Relaxed point defects in Cu4SeTe3 (Pmm2)

Each is one defect in a periodic cell, named by the atoms that it adds and removes. Nearby atoms may have rearranged, and its site needn't be the most stable one. Unless it was free, the lattice is the bulk crystal's, which may come from another functional.

One Cu vacancy (Cu23Se6Te18), relaxed in r2SCAN:
47
Lattice="-6.5203 0 7.1335 13.0405 0 0 0 11.8534 0" pbc="T T T"
Te 2.97 1.976 1.676
Te 9.95 1.976 1.683
Te 3.079 5.912 1.685
Te 9.966 5.913 1.697
Te 3.079 9.892 1.685
Te 9.966 9.891 1.697
Se 0.22 1.976 1.804
Se 0.196 5.908 1.847
Se 0.196 9.897 1.847
Se 6.34 1.976 1.867
Se 6.319 5.925 1.893
Se 6.319 9.88 1.893
Cu 6.37 0.003 3.249
Cu 6.37 3.948 3.249
Cu 9.924 0.005 3.328
Cu 0.33 0.058 3.267
Cu 0.33 3.893 3.267
Cu 9.924 3.946 3.328
Cu 0.241 7.902 3.254
Cu 6.36 7.902 3.26
Cu 9.938 7.902 3.315
Cu 3.01 0.033 3.353
Cu 3.01 3.918 3.353
Cu 3.061 7.902 3.351
Cu 8.123 1.976 3.558
Cu 8.129 5.923 3.575
Cu 8.129 9.881 3.575
Cu -1.403 1.976 3.7
Cu 4.687 1.976 3.685
Cu -1.406 5.907 3.776
Cu 4.689 5.914 3.792
Cu -1.406 9.897 3.776
Cu 4.689 9.89 3.792
Cu 1.622 5.905 4.045
Cu 1.622 9.899 4.045
Te 8.132 0.015 5.275
Te 8.132 3.936 5.275
Te 8.141 7.902 5.28
Te -1.509 0.052 5.429
Te 4.778 0.062 5.422
Te -1.509 3.899 5.429
Te 4.778 3.889 5.422
Te -1.546 7.902 5.453
Te 4.823 7.902 5.466
Te 1.604 0.174 5.579
Te 1.604 3.777 5.579
Te 1.61 7.902 5.664
